Relaxed crystal structures

Ta2Nb2C3As2 (P-3m1), relaxed in r2SCAN:
{"group": "P-3m1", "cell": {"a": 3.208, "c": 13.493}, "sites": [["C", "1a", 0, 0, 0], ["Ta", "2d", "1/3", "2/3", 0.0968], ["C", "2d", "2/3", "1/3", 0.1894], ["Nb", "2c", 0, 0, 0.2776], ["As", "2d", "1/3", "2/3", 0.4228]]}

Ta2Nb2C3As (P63/mmc), relaxed in r2SCAN:
{"group": "P6_3/mmc", "cell": {"a": 3.216, "c": 22.576}, "sites": [["C", "2a", 0, 0, 0], ["Ta", "4f", "1/3", "2/3", 0.0588], ["C", "4f", "2/3", "1/3", 0.1124], ["Nb", "4e", 0, 0, 0.1653], ["As", "2c", "1/3", "2/3", 0.25]]}

Ta2Nb2C3As2 (P63/mmc), relaxed in r2SCAN:
{"group": "P6_3/mmc", "cell": {"a": 3.246, "c": 26.888}, "sites": [["C", "2a", 0, 0, 0], ["Ta", "4f", "1/3", "2/3", 0.049], ["C", "4f", "2/3", "1/3", 0.0937], ["Nb", "4e", 0, 0, 0.1387], ["As", "4f", "1/3", "2/3", 0.2055]]}

Ta2Nb2Si2C3 (P63/mmc), relaxed in r2SCAN:
{"group": "P6_3/mmc", "cell": {"a": 3.155, "c": 27.6}, "sites": [["C", "2a", 0, 0, 0], ["Ta", "4f", "1/3", "2/3", 0.048], ["C", "4f", "2/3", "1/3", 0.0932], ["Nb", "4e", 0, 0, 0.1371], ["Si", "4f", "1/3", "2/3", 0.2084]]}

CeNb2C3 (P-3m1), relaxed in r2SCAN:
{"group": "P-3m1", "cell": {"a": 3.266, "c": 8.332}, "sites": [["Ce", "1a", 0, 0, 0], ["C", "2d", "1/3", "2/3", 0.2003], ["Nb", "2d", "2/3", "1/3", 0.349], ["C", "1b", 0, 0, 0.5]]}

NpNbC2 (R-3m), relaxed in r2SCAN:
{"group": "R-3m", "cell": {"a": 3.274, "c": 16.94}, "sites": [["Np", "3a", 0, 0, 0], ["Nb", "3b", 0, 0, 0.5], ["C", "6c", 0, 0, 0.2418]]}

CeTaNb2C4 (R-3m), relaxed in r2SCAN:
{"group": "R-3m", "cell": {"a": 3.222, "c": 32.972}, "sites": [["Ce", "3a", 0, 0, 0], ["Ta", "3b", 0, 0, 0.5], ["Nb", "6c", 0, 0, 0.245], ["C", "6c", 0, 0, 0.3851], ["C", "6c", 0, 0, 0.1289]]}

CeNbC2 (Pnma), relaxed in r2SCAN:
{"group": "Pnma", "cell": {"a": 5.898, "b": 3.474, "c": 11.251}, "sites": [["Ce", "4c", 0.0806, 0.25, 0.1414], ["Nb", "4c", 0.4136, 0.25, 0.8935], ["C", "4c", 0.7201, 0.25, 1.0173], ["C", "4c", 0.1599, 0.25, 0.7535]]}
